Relaxed structures: P63/mmc Ta3AlC2(0001) on I4/mcm W2B(101)

7 cells of Ta3AlC2(0001) on 3 of W2B(101), with [1-100] along [010]; the film is strained by +3.8% and +1.6% in the plane and −2.5% along its normal. The learned potential PET-MAD placed the film on the substrate, for up to three pairs of terminations. DFT then relaxed up to 6 Å on each side of the interface, with the rest of the substrate held and the rest of the film rigid, and the same atoms of each slab alone.

The interface (14 Al, 21 B, 28 C, 42 Ta and 42 W atoms), relaxed in r2SCAN+rVV10:
147
Lattice="-3.3506 4.4143 0 -7.0482 -8.8286 0 0 0 43.2" pbc="T T F"
W -9.347 -4.921 6.77
W -4.764 -4.921 6.77
W -3.532 -0.507 6.77
B -8.275 -2.789 6.879
B -3.692 -2.789 6.879
B -2.46 1.625 6.879
W -7.178 -6.675 7.166
W -5.945 -2.261 7.166
W -4.713 2.154 7.166
W -7.181 -4.295 8.32
W -5.949 0.12 8.32
W -1.365 0.12 8.32
B -9.473 -3.669 8.745
B -4.89 -3.669 8.745
B -3.658 0.745 8.745
W -4.954 -6.046 9.003
W -3.721 -1.631 9.003
W -2.489 2.783 9.003
W -7.272 -6.682 10.219
W -6.04 -2.268 10.219
W -4.807 2.146 10.219
B -6.118 -4.63 10.494
B -4.886 -0.216 10.494
B -0.302 -0.216 10.494
W -8.392 -4.064 10.79
W -3.809 -4.064 10.79
W -2.577 0.35 10.79
W -5.026 -6.11 12.017
W -3.793 -1.695 12.017
W -2.561 2.719 12.017
B -7.317 -5.554 12.305
B -6.085 -1.14 12.305
B -1.502 -1.14 12.305
W -7.399 -7.911 12.593
W -6.166 -3.496 12.593
W -4.934 0.918 12.593
W -8.468 -4.122 13.802
W -3.879 -4.114 13.833
W -2.667 0.256 13.828
B -8.558 -6.482 14.084
B -7.298 -2.051 14.091
B -2.742 -2.084 14.19
W -6.247 -5.925 14.398
W -5.019 -1.482 14.432
W -3.812 2.895 14.405
W -7.481 -7.984 15.551
W -6.252 -3.557 15.572
W -4.983 0.862 15.701
B -8.572 -2.989 15.877
B -3.985 -2.965 15.918
B -2.71 1.45 15.851
W -8.574 -5.363 16.172
W -7.384 -0.951 16.221
W -2.806 -0.905 16.335
W -6.306 -6.03 17.527
B -9.725 -3.923 17.545
W -3.795 2.867 17.519
B -5.18 -3.891 17.611
W -5.143 -1.553 17.552
W -1.591 1.139 17.833
W -7.475 -3.4 17.876
W -2.961 -3.4 17.919
B -3.897 0.417 18.097
Ta -2.518 -1.18 19.76
Ta -6.947 -8.263 19.907
Ta -7.365 -5.149 20.024
Ta -4.932 -3.184 19.961
Ta -7.791 -1.898 20.028
Ta -2.953 1.82 20.029
Ta -5.326 -0.037 20.108
C -6.26 -6.589 21.228
C -9.203 -5.328 21.19
C -6.723 -3.416 21.247
C -4.195 -1.552 21.218
C -1.726 0.346 21.209
C -4.699 1.674 21.237
C -3.8 -4.651 21.257
Ta -8.094 -6.8 22.503
Ta -5.604 -4.875 22.53
Ta -8.523 -3.627 22.495
Ta -3.108 -2.98 22.512
Ta -3.976 3.315 22.485
Ta -6.027 -1.742 22.557
Ta -3.509 0.132 22.564
C -6.98 -8.249 23.803
C -7.417 -5.099 23.811
C -4.916 -3.199 23.821
C -7.842 -1.942 23.813
C -2.415 -1.308 23.818
C -5.338 -0.048 23.818
C -2.851 1.847 23.807
Ta -6.296 -6.559 25.022
Ta -9.218 -5.298 25.022
Ta -3.804 -4.667 25.022
Ta -6.725 -3.406 25.022
Ta -4.233 -1.514 25.022
Ta -1.74 0.378 25.022
Ta -4.662 1.639 25.022
Al -8.108 -6.76 27.205
Al -5.615 -4.868 27.205
Al -8.537 -3.607 27.205
Al -3.123 -2.976 27.205
Al -6.044 -1.715 27.205
Al -3.552 0.177 27.205
Al -3.981 3.33 27.205
Ta -6.298 -6.556 29.392
Ta -9.219 -5.295 29.392
Ta -3.805 -4.664 29.392
Ta -6.727 -3.403 29.392
Ta -4.234 -1.511 29.392
Ta -1.742 0.381 29.392
Ta -4.664 1.642 29.392
C -6.98 -8.246 30.591
C -7.409 -5.093 30.591
C -4.917 -3.201 30.591
C -7.839 -1.94 30.591
C -2.425 -1.309 30.591
C -5.346 -0.048 30.591
C -2.854 1.844 30.591
Ta -8.093 -6.78 31.877
Ta -5.601 -4.888 31.877
Ta -8.523 -3.627 31.877
Ta -3.109 -2.996 31.877
Ta -6.03 -1.735 31.877
Ta -3.538 0.157 31.877
Ta -3.967 3.31 31.877
C -6.287 -6.574 33.168
C -9.209 -5.313 33.168
C -3.795 -4.682 33.168
C -6.716 -3.421 33.168
C -4.224 -1.529 33.168
C -1.731 0.363 33.168
C -4.653 1.624 33.168
Ta -6.969 -8.264 34.359
Ta -7.398 -5.111 34.359
Ta -4.906 -3.219 34.359
Ta -7.828 -1.958 34.359
Ta -2.414 -1.327 34.359
Ta -5.335 -0.066 34.359
Ta -2.843 1.826 34.359
Al -8.079 -6.787 36.512
Al -5.586 -4.896 36.512
Al -8.508 -3.634 36.512
Al -3.094 -3.004 36.512
Al -6.015 -1.743 36.512
Al -3.523 0.149 36.512
Al -3.952 3.302 36.512

The strained slab of P63/mmc Ta3AlC2(0001) alone (14 Al, 28 C and 42 Ta atoms), relaxed in r2SCAN+rVV10:
84
Lattice="-3.3506 4.4143 0 -7.0482 -8.8286 0 0 0 30.24" pbc="T T F"
Ta -6.907 -8.215 6.928
Ta -7.336 -5.062 6.928
Ta -4.843 -3.17 6.928
Ta -7.765 -1.909 6.928
Ta -2.351 -1.279 6.928
Ta -5.272 -0.017 6.928
Ta -2.78 1.874 6.928
C -6.224 -6.529 8.038
C -9.145 -5.268 8.038
C -3.731 -4.637 8.038
C -6.653 -3.376 8.038
C -4.161 -1.484 8.038
C -1.668 0.408 8.037
C -4.589 1.669 8.038
Ta -8.032 -6.735 9.358
Ta -5.54 -4.843 9.358
Ta -8.462 -3.582 9.358
Ta -3.048 -2.951 9.358
Ta -5.969 -1.69 9.358
Ta -3.476 0.201 9.358
Ta -3.906 3.355 9.358
C -6.918 -8.203 10.666
C -7.347 -5.05 10.666
C -4.855 -3.158 10.666
C -7.777 -1.897 10.666
C -2.363 -1.266 10.666
C -5.284 -0.005 10.666
C -2.792 1.887 10.666
Ta -6.235 -6.513 11.852
Ta -9.156 -5.252 11.852
Ta -3.743 -4.621 11.852
Ta -6.664 -3.36 11.852
Ta -4.172 -1.468 11.852
Ta -1.679 0.424 11.852
Ta -4.601 1.685 11.852
Al -8.046 -6.714 14.036
Al -5.554 -4.822 14.036
Al -8.475 -3.561 14.036
Al -3.061 -2.931 14.036
Al -5.983 -1.669 14.036
Al -3.49 0.223 14.036
Al -3.92 3.376 14.036
Ta -6.236 -6.51 16.222
Ta -9.158 -5.249 16.222
Ta -3.744 -4.618 16.222
Ta -6.666 -3.357 16.222
Ta -4.173 -1.465 16.222
Ta -1.681 0.427 16.222
Ta -4.602 1.688 16.222
C -6.919 -8.2 17.422
C -7.348 -5.047 17.422
C -4.856 -3.155 17.422
C -7.777 -1.894 17.422
C -2.363 -1.263 17.422
C -5.285 -0.002 17.422
C -2.792 1.89 17.422
Ta -8.032 -6.734 18.707
Ta -5.54 -4.842 18.707
Ta -8.461 -3.581 18.707
Ta -3.047 -2.95 18.707
Ta -5.969 -1.689 18.707
Ta -3.476 0.203 18.707
Ta -3.906 3.356 18.707
C -6.226 -6.528 19.998
C -9.147 -5.267 19.998
C -3.733 -4.636 19.998
C -6.655 -3.375 19.998
C -4.162 -1.483 19.998
C -1.67 0.409 19.998
C -4.592 1.67 19.998
Ta -6.908 -8.218 21.189
Ta -7.337 -5.065 21.189
Ta -4.845 -3.173 21.189
Ta -7.766 -1.912 21.189
Ta -2.352 -1.281 21.189
Ta -5.274 -0.02 21.189
Ta -2.781 1.872 21.189
Al -8.017 -6.742 23.343
Al -5.525 -4.85 23.343
Al -8.447 -3.588 23.343
Al -3.033 -2.958 23.343
Al -5.954 -1.697 23.343
Al -3.462 0.195 23.343
Al -3.891 3.348 23.343
